Relaxed crystal structures

Cr3ReO7F (Amm2), relaxed in r2SCAN:
{"group": "Amm2", "cell": {"a": 5.995, "b": 6.389, "c": 6.419}, "sites": [["Re", "2a", 0, 0, 0], ["Cr", "2b", 0.5, 0, 0.026], ["Cr", "4c", 0.2468, 0, 0.4985], ["O", "2a", 0, 0, 0.3058], ["O", "2a", 0, 0, 0.7085], ["O", "2b", 0.5, 0, 0.3175], ["F", "2b", 0.5, 0, 0.7076], ["O", "8f", 0.2454, 0.1938, 0.0095]]}

Cr3IrO7F (Amm2), relaxed in r2SCAN:
{"group": "Amm2", "cell": {"a": 5.984, "b": 6.286, "c": 6.374}, "sites": [["Ir", "2a", 0, 0, 0], ["Cr", "2b", 0.5, 0, 0.0295], ["Cr", "4c", 0.2445, 0, 0.4966], ["O", "2a", 0, 0, 0.3073], ["O", "2a", 0, 0, 0.6937], ["O", "2b", 0.5, 0, 0.3153], ["F", "2b", 0.5, 0, 0.7052], ["O", "8f", 0.2573, 0.1968, 0.0053]]}

Cr3IrO6F2 (Cmmm), relaxed in r2SCAN:
{"group": "Cmmm", "cell": {"a": 6.42, "b": 6.277, "c": 6.084}, "sites": [["Ir", "2a", 0, 0, 0], ["Cr", "2d", 0, 0, 0.5], ["Cr", "4l", 0, 0.5, 0.234], ["O", "4g", 0.3058, 0, 0], ["F", "4h", 0.3058, 0, 0.5], ["O", "8n", 0, 0.1967, 0.2559]]}

Cr3ReO6F2 (Cmmm), relaxed in r2SCAN:
{"group": "Cmmm", "cell": {"a": 6.448, "b": 6.373, "c": 6.06}, "sites": [["Re", "2a", 0, 0, 0], ["Cr", "2d", 0, 0, 0.5], ["Cr", "4l", 0, 0.5, 0.236], ["O", "4g", 0.3015, 0, 0], ["F", "4h", 0.3051, 0, 0.5], ["O", "8n", 0, 0.1973, 0.2508]]}
